Relaxed structures from a DFT study of a C vacancy near the interface of SiO2 on the polar faces of 4H-SiC

They can include metastable forms and reference structures, such as a clean host or a free molecule. Learned potentials proposed many of the starting structures, and made any amorphous part.

A periodic cell (C90H8O63Si120, charge -3, net moment 1 μB), relaxed in r2SCAN:
281
Lattice="11.0972 0 0 -0.4268 11.089 0 -0.8096 0.6209 25.9901" pbc="T T T"
C 4.018 4.687 0.498
C 3.172 7.7 0.545
C 0.937 5.311 0.608
C 7.928 1.077 0.743
C 4.9 1.686 0.652
C 6.135 6.903 0.69
C 8.262 9.056 0.701
C 2.303 10.594 0.728
C 10.83 0.136 0.759
C 1.859 2.409 0.761
C 9.977 3.08 0.769
C 6.988 3.939 0.794
C 9.166 6.094 0.798
C 0.181 8.306 0.785
C 5.288 9.862 0.779
Si 2.642 5.947 1.133
Si 3.581 2.97 1.254
Si 5.674 5.181 1.315
Si 4.855 8.126 1.33
Si 1.902 8.834 1.334
Si 7.018 10.353 1.28
Si 1.448 0.683 1.378
Si 6.563 2.219 1.362
Si 0.583 3.615 1.374
Si 8.704 4.352 1.394
Si -0.211 6.582 1.414
Si 7.842 7.341 1.351
Si 9.985 9.508 1.373
Si 4.01 11.085 1.359
Si 9.609 1.392 1.492
C 6.555 2.194 3.245
C 3.555 2.996 3.177
C 5.635 5.181 3.21
C -0.158 6.52 3.249
C 7.895 7.331 3.231
C 4.928 8.153 3.211
C 1.96 8.751 3.189
C 10.014 9.511 3.248
C 7.041 10.344 3.192
C 4.021 11.089 3.235
C 1.461 0.65 3.255
C 9.574 1.386 3.325
C 0.542 3.561 3.251
C 8.688 4.371 3.263
Si 1.9 6.654 3.649
Si 3.158 1.23 3.849
Si 6.616 8.598 3.83
Si 3.605 9.328 3.838
Si 0.665 9.954 3.85
Si 6.158 0.459 3.856
Si 0.188 1.875 3.909
Si 8.274 2.648 3.888
Si 5.253 3.448 3.852
Si 2.194 4.239 3.896
Si 10.427 4.845 3.87
Si 7.391 5.622 3.853
Si 4.337 6.482 3.894
Si 9.657 7.764 3.861
Si 8.736 10.748 3.889
C 7.446 5.597 5.75
C 1.536 7.026 5.723
C 6.609 8.571 5.737
C 3.623 9.303 5.747
C 6.172 0.426 5.753
C 3.186 1.17 5.755
C 0.197 1.881 5.792
C 8.294 2.632 5.774
C 5.302 3.394 5.757
C 2.328 4.087 5.813
C 10.445 4.834 5.764
C 4.489 6.357 5.804
C 9.61 7.791 5.754
C 0.641 10.004 5.753
C 8.736 10.751 5.776
Si -0.165 6.564 6.335
Si 1.922 8.742 6.342
Si 1.486 0.647 6.382
Si 9.581 1.394 6.388
Si 6.58 2.15 6.38
Si 3.603 2.882 6.402
Si 0.632 3.611 6.402
Si 8.736 4.364 6.372
Si 5.74 5.121 6.384
Si 2.769 5.834 6.401
Si 7.888 7.325 6.354
Si 4.901 8.073 6.381
Si 10.032 9.515 6.375
Si 7.024 10.282 6.386
Si 4.037 11.02 6.378
C -0.207 6.569 8.244
C 7.878 7.328 8.243
C 1.487 0.659 8.279
C 9.583 1.394 8.271
C 6.589 2.133 8.273
C 3.625 2.873 8.302
C 0.632 3.615 8.289
C 8.734 4.355 8.26
C 5.742 5.102 8.274
C 2.771 5.83 8.307
C 4.898 8.073 8.279
C 1.918 8.786 8.267
C 10.025 9.527 8.268
C 7.022 10.283 8.282
C 4.043 11.021 8.286
Si 9.175 6.101 8.847
Si 7.879 0.919 8.918
Si 4.894 1.649 8.949
Si 1.916 2.389 8.921
Si 10.028 3.114 8.891
Si 7.012 3.859 8.873
Si 4.038 4.6 8.925
Si 1.058 5.342 8.916
Si 6.173 6.832 8.89
Si 3.195 7.56 8.914
Si 0.21 8.285 8.891
Si 8.309 9.048 8.889
Si 5.317 9.786 8.921
Si 2.338 10.509 8.903
Si -0.653 11.258 8.897
C 7.002 3.851 10.737
C 9.161 6.106 10.714
C 7.885 0.922 10.827
C 1.919 2.393 10.823
C 10.034 3.109 10.77
C 4.034 4.601 10.823
C 1.053 5.338 10.826
C 6.168 6.833 10.786
C 3.198 7.565 10.825
C 0.199 8.28 10.796
C 8.305 9.055 10.781
C 5.317 9.786 10.828
C 2.336 10.517 10.802
C -0.653 11.265 10.788
C 4.9 1.648 10.886
Si 8.722 4.368 11.256
Si 1.48 0.667 11.411
Si 5.76 5.095 11.392
Si -0.256 6.544 11.43
Si 7.883 7.314 11.385
Si 1.901 8.793 11.418
Si 10.023 9.535 11.391
Si 7.029 10.283 11.435
Si 9.598 1.408 11.455
Si 6.629 2.164 11.49
Si 3.61 2.894 11.499
Si 0.625 3.612 11.457
Si 2.763 5.839 11.45
Si 4.905 8.061 11.46
Si 4.03 10.996 11.48
C 8.692 4.392 13.014
C 5.758 5.093 13.242
C 1.484 0.669 13.274
C -0.284 6.505 13.345
C 7.888 7.331 13.25
C 1.883 8.791 13.298
C 10.026 9.538 13.267
C 7.021 10.292 13.327
C 9.607 1.408 13.384
C 6.656 2.176 13.433
C 0.619 3.607 13.365
C 2.771 5.861 13.359
C 4.914 8.06 13.408
C 4.026 10.977 13.405
C 3.604 2.911 13.466
Si 7.52 5.551 13.884
Si 4.528 6.302 13.912
Si 1.413 7.068 13.903
Si 9.588 7.794 13.851
Si 0.622 10.037 13.883
Si 8.744 10.767 13.909
Si 6.175 0.437 13.967
Si 3.17 1.143 13.958
Si 0.218 1.883 13.995
Si 8.465 2.84 14.006
Si 5.37 3.42 13.961
Si 2.265 4.183 14.019
Si 10.25 4.702 13.961
Si 6.657 8.548 13.95
Si 3.557 9.217 14.029
C 9.359 3.813 15.332
H 1.286 7.16 15.352
O 9.523 7.95 15.487
O 0.685 10.189 15.54
O 6.042 0.402 15.592
O 2.974 1.012 15.598
O 5.504 3.63 15.602
O 4.739 6.174 15.553
O 6.969 8.591 15.595
O 8.739 10.526 15.555
O 0.441 1.632 15.66
O 2.013 4.469 15.651
O 3.331 8.947 15.662
Si 8.472 9.016 16.116
Si 1.544 0.53 16.209
H 9.678 3.599 16.341
Si 5.205 4.938 16.502
Si 6.191 0.743 17.141
H 10.354 1.698 17.073
Si 2.415 5.124 17.08
O 2.435 6.743 17.113
Si 3.071 8.238 17.107
O 7.411 1.779 17.326
O 3.899 4.579 17.413
O 4.852 1.456 17.739
O 6.267 5.312 17.663
O 8.726 8.969 17.694
O 4.528 8.171 17.801
O 1.233 11.498 17.82
O 6.047 10.412 17.891
O 9.985 1.514 17.951
O 2.086 9.095 18.077
O 1.507 4.577 18.311
Si 8.576 2.144 18.38
O 8.692 3.759 18.552
Si 5.557 9.065 18.648
O 8.931 6.486 18.7
Si 8.374 7.994 18.925
Si 1.474 10.325 18.935
Si 4.542 2.22 19.136
O 6.763 8.072 19.059
Si 5.861 5.046 19.242
O 2.983 2.608 19.295
O 5.483 3.484 19.405
Si 8.675 5.081 19.481
Si 1.869 3.717 19.647
O 0.053 10.031 19.641
H 4.804 5.925 19.733
O 8.129 1.433 19.77
O 4.83 9.544 19.997
O 7.201 5.245 20.136
O 0.506 3.013 20.174
O 2.494 10.673 20.169
O 4.961 1.162 20.277
O 9.038 8.599 20.256
O 9.779 4.883 20.64
Si 4.047 10.77 20.678
Si 10.077 9.703 20.807
O 2.406 4.669 20.873
Si 8.64 1.17 21.274
Si -0.537 3.611 21.279
O 9.228 10.991 21.299
O 9.504 2.479 21.699
O 1.001 6.696 21.746
O -0.244 9.038 22.058
O 7.322 0.957 22.206
Si 1.623 5.258 22.181
O 4.512 10.689 22.224
O 0.39 4.212 22.481
Si 0.158 7.646 22.76
Si 5.598 11.556 23.085
O 9.899 6.833 23.169
O 2.507 5.524 23.499
O 5.177 1.601 23.822
O 1.135 7.939 24.015
O 8.728 4.47 24.05
O 4.108 3.746 24.215
O 3.934 8.258 24.212
O 2.333 10.174 24.243
O 9.699 2.061 24.308
O 5.036 6.046 24.294
O 6.652 8.292 24.266
O 8.689 10.41 24.324
O 6.15 10.695 24.313
O -0.029 11.311 24.31
O 2.599 1.64 24.352
Si 9.505 5.883 24.427
Si 3.65 5.214 24.627
Si 2.434 8.629 24.725
Si 4.049 2.257 24.766
Si 5.289 7.564 24.818
Si 7.301 9.702 24.849
Si 1.476 11.369 24.887
Si 9.606 11.666 24.894
Si 8.737 3.157 25.044
O -0.182 5.591 25.182
O 7.383 2.184 25.325
O 8.487 6.769 25.327
H 0.978 3.041 25.656
H 6.2 4.552 25.69
H -0.649 8.884 25.68
H 4.446 10.499 25.677

A periodic cell (C90H8O63Si120, charge -3, net moment 1 μB), relaxed in r2SCAN:
281
Lattice="11.0972 0 0 -0.4268 11.089 0 -0.8096 0.6209 25.9901" pbc="T T T"
C 4.117 4.615 0.407
C 3.202 7.695 0.547
C 4.965 1.655 0.63
C 7.996 1.059 0.74
C 6.174 6.871 0.681
C 8.3 9.037 0.7
C 2.343 10.591 0.741
C 10.874 0.127 0.765
C 1.911 2.405 0.761
C 10.065 3.078 0.804
C 7.079 3.908 0.76
C 1.061 5.338 0.764
C 9.238 6.088 0.836
C 0.211 8.308 0.802
C 5.333 9.839 0.761
Si 3.653 2.919 1.227
Si 2.913 5.903 1.176
Si 6.629 2.197 1.344
Si 5.745 5.126 1.285
Si 4.882 8.105 1.329
Si 1.924 8.841 1.334
Si 7.052 10.333 1.276
Si 1.484 0.687 1.383
Si 0.668 3.625 1.416
Si 8.771 4.339 1.405
Si 7.869 7.323 1.353
Si 10.005 9.509 1.383
Si 4.063 11.06 1.356
Si 9.663 1.388 1.508
Si -0.153 6.603 1.465
C 6.618 2.151 3.229
C 3.646 2.84 3.152
C 5.651 5.097 3.152
C 7.874 7.315 3.228
C 4.811 8.042 3.18
C 1.889 8.893 3.221
C 7.029 10.3 3.19
C 4.048 11.038 3.231
C 1.466 0.7 3.258
C 9.621 1.405 3.338
C 0.683 3.67 3.287
C 8.744 4.381 3.274
C -0.134 6.591 3.312
C 9.996 9.531 3.259
Si 3.861 6.178 3.591
Si 6.175 0.432 3.848
Si 3.196 1.172 3.844
Si 5.308 3.392 3.814
Si 7.357 5.599 3.833
Si 6.524 8.523 3.813
Si 3.609 9.304 3.836
Si 0.238 1.944 3.924
Si 8.309 2.65 3.887
Si 2.481 4.16 3.902
Si 10.481 4.877 3.906
Si 1.636 7.149 3.933
Si 9.601 7.801 3.887
Si 0.612 10.06 3.872
Si 8.719 10.755 3.895
C 6.156 0.421 5.748
C 5.291 3.375 5.732
C 7.402 5.596 5.736
C 4.373 6.323 5.712
C 6.553 8.554 5.723
C 3.582 9.306 5.748
C 3.173 1.167 5.755
C 0.183 1.904 5.802
C 8.283 2.639 5.772
C 2.315 4.091 5.82
C 10.429 4.86 5.79
C 1.446 7.106 5.829
C 9.557 7.811 5.772
C 0.601 10.043 5.773
C 8.703 10.758 5.78
Si 5.662 5.127 6.323
Si 7.83 7.323 6.349
Si 4.831 8.024 6.325
Si 1.469 0.675 6.397
Si 9.561 1.402 6.388
Si 6.565 2.148 6.371
Si 3.597 2.883 6.4
Si 0.618 3.626 6.412
Si 8.7 4.375 6.37
Si 2.732 5.845 6.404
Si -0.245 6.595 6.396
Si 1.884 8.812 6.406
Si 9.993 9.534 6.391
Si 6.987 10.267 6.377
Si 4.02 11.019 6.378
C 5.699 5.107 8.242
C 7.837 7.331 8.24
C 1.461 0.674 8.291
C 9.557 1.401 8.271
C 6.564 2.135 8.265
C 3.6 2.877 8.301
C 0.604 3.628 8.296
C 8.701 4.364 8.258
C 2.719 5.842 8.31
C -0.254 6.583 8.278
C 4.855 8.064 8.251
C 1.884 8.812 8.301
C 9.992 9.538 8.28
C 6.99 10.281 8.275
C 4.017 11.024 8.287
Si 7.85 0.92 8.911
Si 4.871 1.653 8.946
Si 1.89 2.402 8.926
Si 9.996 3.122 8.891
Si 6.973 3.868 8.856
Si 4.003 4.611 8.914
Si 1.019 5.351 8.93
Si 9.127 6.107 8.859
Si 6.129 6.832 8.874
Si 3.163 7.567 8.916
Si 0.173 8.3 8.912
Si 8.273 9.05 8.89
Si 5.284 9.777 8.906
Si 2.314 10.53 8.921
Si -0.681 11.269 8.904
C 6.969 3.858 10.726
C 9.125 6.112 10.721
C 7.856 0.926 10.823
C 1.89 2.402 10.826
C 10.003 3.115 10.77
C 4.001 4.608 10.815
C 1.019 5.345 10.835
C 6.134 6.837 10.776
C 3.167 7.572 10.827
C 0.167 8.289 10.809
C 8.274 9.059 10.781
C 5.287 9.787 10.82
C 2.309 10.528 10.813
C -0.681 11.272 10.793
C 4.873 1.653 10.883
Si 8.688 4.372 11.254
Si 1.452 0.676 11.417
Si 5.728 5.101 11.384
Si -0.29 6.55 11.437
Si 7.847 7.319 11.384
Si 1.873 8.8 11.424
Si 9.991 9.543 11.397
Si 6.998 10.286 11.431
Si 9.568 1.414 11.456
Si 6.601 2.17 11.482
Si 3.583 2.901 11.496
Si 0.593 3.618 11.461
Si 2.733 5.846 11.45
Si 4.875 8.064 11.456
Si 4.006 11.001 11.48
C 8.661 4.395 13.013
C 5.729 5.097 13.235
C 7.857 7.335 13.25
C 1.457 0.675 13.278
C -0.313 6.51 13.349
C 1.856 8.796 13.302
C 9.997 9.543 13.271
C 6.994 10.295 13.323
C 9.58 1.412 13.386
C 6.629 2.181 13.427
C 0.591 3.612 13.367
C 2.744 5.867 13.358
C 4.887 8.064 13.405
C 4.003 10.982 13.405
C 3.578 2.916 13.461
Si 7.49 5.555 13.88
Si 4.502 6.306 13.908
Si 1.386 7.072 13.905
Si 9.558 7.799 13.852
Si 0.595 10.042 13.886
Si 8.715 10.772 13.91
Si 6.152 0.442 13.963
Si 3.145 1.149 13.956
Si 0.191 1.888 13.999
Si 8.437 2.844 14.005
Si 5.344 3.424 13.955
Si 2.24 4.186 14.015
Si 10.22 4.706 13.962
Si 6.63 8.553 13.95
Si 3.533 9.222 14.027
C 9.329 3.818 15.331
H 1.26 7.162 15.355
O 4.72 6.177 15.55
O 9.495 7.953 15.488
O 0.663 10.194 15.543
O 6.037 0.407 15.589
O 2.956 1.018 15.596
O 5.483 3.631 15.596
O 1.998 4.469 15.647
O 6.942 8.595 15.595
O 8.71 10.53 15.557
O 0.422 1.637 15.663
O 3.314 8.949 15.658
Si 8.445 9.02 16.118
Si 1.527 0.533 16.21
H 9.65 3.605 16.34
Si 5.191 4.94 16.497
Si 6.194 0.736 17.139
H 10.353 1.7 17.056
Si 2.401 5.124 17.074
O 2.42 6.744 17.112
Si 3.068 8.234 17.101
O 7.41 1.775 17.334
O 3.886 4.583 17.411
O 4.852 1.441 17.737
O 6.257 5.308 17.656
O 8.71 8.968 17.694
O 4.531 8.158 17.78
O 1.228 11.497 17.819
O 9.989 1.515 17.936
O 6.052 10.402 17.881
O 2.097 9.096 18.078
O 1.49 4.565 18.296
Si 8.584 2.142 18.377
O 8.699 3.757 18.553
Si 5.553 9.055 18.632
O 8.929 6.485 18.708
Si 8.367 7.992 18.929
Si 1.476 10.324 18.931
Si 4.536 2.21 19.129
O 6.756 8.064 19.062
Si 5.856 5.04 19.237
O 2.971 2.586 19.267
O 5.469 3.479 19.397
Si 8.674 5.077 19.484
Si 1.864 3.699 19.623
O 0.052 10.017 19.623
H 4.804 5.923 19.731
O 8.156 1.429 19.771
O 4.809 9.536 19.97
O 7.197 5.233 20.131
O 0.502 3.009 20.168
O 2.486 10.674 20.174
O 4.955 1.159 20.277
O 9.03 8.604 20.258
O 9.777 4.882 20.648
Si 4.046 10.762 20.669
O 2.431 4.647 20.836
Si 10.089 9.693 20.8
Si 8.669 1.165 21.274
Si -0.527 3.616 21.284
O 9.264 10.992 21.304
O 9.517 2.481 21.714
O 1.063 6.692 21.715
O -0.218 9.02 22.037
Si 1.67 5.247 22.148
O 7.35 0.931 22.196
O 4.537 10.661 22.206
O 0.423 4.22 22.467
Si 0.236 7.646 22.739
Si 5.634 11.508 23.071
O 10.017 6.81 23.213
O 2.58 5.49 23.45
O 5.227 1.537 23.837
O 1.225 7.958 23.97
O 4.202 3.7 24.139
O 8.905 4.486 24.114
O 5.105 6.028 24.248
O 3.993 8.245 24.227
O 9.805 2.058 24.319
O 6.727 8.247 24.274
O 2.413 10.184 24.265
O 8.736 10.4 24.33
O 6.196 10.636 24.284
O 0.023 11.267 24.322
O 2.633 1.642 24.358
Si 9.663 5.903 24.506
Si 3.736 5.164 24.563
Si 4.103 2.232 24.747
Si 2.495 8.631 24.728
Si 5.348 7.534 24.813
Si 7.354 9.672 24.846
Si 1.526 11.363 24.896
Si 9.66 11.649 24.9
Si 8.851 3.15 25.072
O 7.496 2.16 25.323
O -0.012 5.712 25.296
O 8.613 6.787 25.372
H 1 3.051 25.659
H 6.313 4.507 25.657
H -0.631 8.866 25.698
H 4.492 10.483 25.661

A periodic cell (C90H8O63Si120, charge -2), relaxed in r2SCAN:
281
Lattice="11.0972 0 0 -0.4268 11.089 0 -0.8096 0.6209 25.9901" pbc="T T T"
C 4.031 4.684 0.506
C 3.186 7.697 0.549
C 0.949 5.308 0.61
C 7.941 1.073 0.745
C 4.912 1.683 0.655
C 6.149 6.9 0.694
C 8.277 9.052 0.704
C 2.317 10.591 0.73
C 10.844 0.132 0.761
C 1.873 2.405 0.764
C 9.99 3.076 0.771
C 7.001 3.935 0.797
C 9.179 6.09 0.8
C 0.195 8.303 0.787
C 5.301 9.859 0.781
Si 2.654 5.946 1.133
Si 3.594 2.966 1.255
Si 5.688 5.179 1.317
Si 4.869 8.123 1.331
Si 1.916 8.831 1.335
Si 7.031 10.35 1.278
Si 1.462 0.679 1.379
Si 6.576 2.215 1.362
Si 0.596 3.61 1.373
Si 8.717 4.348 1.394
Si -0.199 6.579 1.414
Si 7.856 7.338 1.352
Si 10 9.505 1.374
Si 4.023 11.081 1.36
Si 9.623 1.388 1.492
C 6.568 2.189 3.248
C 3.569 2.99 3.181
C 5.65 5.177 3.214
C 7.909 7.327 3.234
C 4.942 8.149 3.214
C 1.974 8.746 3.191
C 7.054 10.34 3.193
C 4.034 11.085 3.239
C 1.476 0.645 3.259
C 9.588 1.381 3.327
C 0.557 3.556 3.254
C 8.702 4.367 3.265
C -0.143 6.516 3.251
C 10.029 9.506 3.251
Si 1.922 6.644 3.629
Si 6.629 8.594 3.828
Si 3.619 9.324 3.837
Si 6.172 0.454 3.854
Si 3.172 1.226 3.85
Si 0.202 1.869 3.907
Si 8.287 2.643 3.885
Si 5.266 3.443 3.85
Si 2.21 4.233 3.892
Si 10.442 4.841 3.866
Si 7.405 5.618 3.85
Si 4.353 6.479 3.892
Si 9.672 7.76 3.86
Si 0.679 9.948 3.85
Si 8.75 10.742 3.886
C 1.552 7.023 5.729
C 6.621 8.567 5.739
C 6.185 0.419 5.756
C 3.199 1.167 5.763
C 0.211 1.876 5.795
C 8.307 2.627 5.774
C 5.315 3.39 5.761
C 2.345 4.085 5.813
C 10.46 4.83 5.764
C 7.459 5.593 5.751
C 4.501 6.355 5.805
C 9.624 7.787 5.758
C 3.636 9.298 5.752
C 0.654 10 5.761
C 8.748 10.744 5.777
Si -0.147 6.561 6.327
Si 7.899 7.323 6.347
Si 1.937 8.738 6.341
Si 1.498 0.644 6.384
Si 9.594 1.385 6.377
Si 6.593 2.142 6.372
Si 3.616 2.88 6.402
Si 0.65 3.608 6.392
Si 8.75 4.359 6.362
Si 5.752 5.119 6.377
Si 2.784 5.832 6.399
Si 4.914 8.069 6.381
Si 10.044 9.511 6.375
Si 7.037 10.276 6.385
Si 4.05 11.015 6.377
C -0.188 6.568 8.242
C 7.887 7.326 8.24
C 1.498 0.657 8.292
C 9.594 1.383 8.264
C 6.599 2.122 8.27
C 3.636 2.872 8.313
C 0.652 3.614 8.282
C 8.748 4.35 8.257
C 5.752 5.101 8.272
C 2.787 5.826 8.317
C 4.912 8.068 8.289
C 1.933 8.784 8.274
C 10.035 9.524 8.278
C 7.035 10.276 8.292
C 4.054 11.015 8.292
Si 7.014 3.852 8.846
Si 9.191 6.107 8.82
Si 7.892 0.912 8.912
Si 4.902 1.642 8.943
Si 1.927 2.39 8.924
Si 10.053 3.099 8.856
Si 4.056 4.599 8.931
Si 1.074 5.338 8.911
Si 6.187 6.827 8.89
Si 3.209 7.557 8.917
Si 0.226 8.286 8.886
Si 8.32 9.039 8.895
Si 5.329 9.781 8.924
Si 2.35 10.506 8.905
Si -0.644 11.254 8.899
C 10.065 3.087 10.727
C 7.005 3.84 10.707
C 9.18 6.112 10.683
C 7.896 0.915 10.836
C 1.925 2.4 10.844
C 4.059 4.6 10.849
C 1.068 5.334 10.836
C 6.186 6.824 10.801
C 3.212 7.562 10.838
C 0.213 8.287 10.796
C 8.315 9.039 10.804
C 5.329 9.78 10.84
C 2.345 10.517 10.81
C -0.65 11.266 10.806
C 4.9 1.641 10.885
Si 8.75 4.349 11.113
Si 1.49 0.666 11.413
Si 5.791 5.086 11.401
Si -0.239 6.555 11.4
Si 7.902 7.293 11.393
Si 1.915 8.792 11.422
Si 10.033 9.534 11.397
Si 7.039 10.273 11.445
Si 9.605 1.417 11.454
Si 6.624 2.156 11.459
Si 3.619 2.892 11.507
Si 0.621 3.614 11.46
Si 2.782 5.837 11.461
Si 4.919 8.055 11.468
Si 4.038 10.99 11.483
C 8.756 4.335 12.842
C 1.492 0.67 13.281
C 5.833 5.075 13.292
C -0.269 6.529 13.314
C 7.918 7.267 13.301
C 1.893 8.791 13.307
C 10.032 9.552 13.278
C 7.037 10.274 13.343
C 9.6 1.446 13.446
C 6.637 2.17 13.404
C 0.581 3.619 13.427
C 2.799 5.852 13.378
C 4.934 8.049 13.424
C 4.034 10.973 13.415
C 3.599 2.913 13.482
Si 7.654 5.434 13.815
Si 8.373 2.874 13.896
Si 10.213 4.788 13.866
Si 4.568 6.293 13.936
Si 1.436 7.067 13.908
Si 9.613 7.81 13.861
Si 0.633 10.038 13.897
Si 8.746 10.772 13.94
Si 6.183 0.42 13.973
Si 3.178 1.14 13.974
Si 0.24 1.868 14.003
Si 5.363 3.406 13.977
Si 6.677 8.521 13.974
Si 3.571 9.211 14.042
Si 2.263 4.188 14.054
C 8.738 4.402 15.168
H 1.275 7.144 15.356
O 9.553 7.944 15.498
O 6.063 0.419 15.595
O 2.972 1.019 15.611
O 5.52 3.617 15.617
O 4.797 6.16 15.574
O 7 8.561 15.615
O 0.683 10.205 15.55
O 8.749 10.518 15.579
O 0.441 1.654 15.672
O 2.008 4.472 15.678
O 3.337 8.941 15.668
Si 8.499 9.007 16.141
Si 1.544 0.54 16.232
H 8.718 4.442 16.254
Si 5.193 4.909 16.535
H 10.396 1.739 17.096
Si 2.407 5.127 17.111
O 2.45 6.744 17.117
Si 3.082 8.243 17.122
Si 6.218 0.747 17.151
O 7.444 1.784 17.317
O 3.889 4.567 17.432
O 4.881 1.462 17.747
O 6.281 5.281 17.669
O 8.758 8.96 17.712
O 4.542 8.177 17.802
O 1.236 11.503 17.837
O 6.073 10.411 17.887
O 10.009 1.526 17.958
O 2.09 9.1 18.079
O 1.503 4.579 18.337
Si 8.599 2.151 18.389
O 8.718 3.773 18.517
O 8.946 6.479 18.698
Si 5.575 9.067 18.653
Si 8.392 7.987 18.944
Si 1.478 10.324 18.952
O 6.779 8.067 19.054
Si 4.555 2.214 19.151
O 2.995 2.608 19.292
Si 5.886 5.035 19.263
O 5.496 3.478 19.42
Si 8.704 5.074 19.487
O 0.056 10.025 19.646
Si 1.881 3.709 19.669
H 4.835 5.928 19.738
O 8.143 1.454 19.775
O 4.845 9.546 19.997
O 7.231 5.229 20.143
O 0.526 2.992 20.194
O 2.504 10.665 20.179
O 4.969 1.154 20.286
O 9.051 8.583 20.276
O 9.808 4.865 20.636
Si 4.057 10.762 20.692
Si 10.086 9.697 20.823
O 2.423 4.663 20.886
Si 8.648 1.169 21.284
Si -0.515 3.598 21.298
O 9.229 10.985 21.294
O 9.517 2.474 21.711
O 1.013 6.692 21.75
O -0.229 9.038 22.068
O 7.327 0.953 22.205
Si 1.638 5.258 22.194
O 4.525 10.678 22.233
O 0.407 4.208 22.494
Si 0.172 7.643 22.768
Si 5.608 11.552 23.094
O 9.912 6.829 23.171
O 2.521 5.527 23.509
O 5.186 1.598 23.824
O 1.149 7.935 24.021
O 8.743 4.466 24.051
O 4.119 3.745 24.22
O 3.949 8.256 24.215
O 2.348 10.171 24.246
O 9.712 2.056 24.311
O 5.051 6.042 24.299
O 6.667 8.29 24.267
O 8.703 10.406 24.325
O 6.165 10.694 24.32
O -0.016 11.307 24.311
O 2.61 1.638 24.355
Si 9.517 5.879 24.43
Si 3.665 5.213 24.634
Si 2.449 8.626 24.727
Si 4.059 2.255 24.768
Si 5.304 7.561 24.82
Si 7.317 9.698 24.851
Si 1.489 11.365 24.888
Si 9.62 11.662 24.896
Si 8.75 3.154 25.045
O -0.168 5.59 25.186
O 7.394 2.182 25.327
O 8.499 6.765 25.33
H 0.993 3.036 25.658
H 6.213 4.548 25.693
H -0.635 8.881 25.682
H 4.458 10.495 25.679
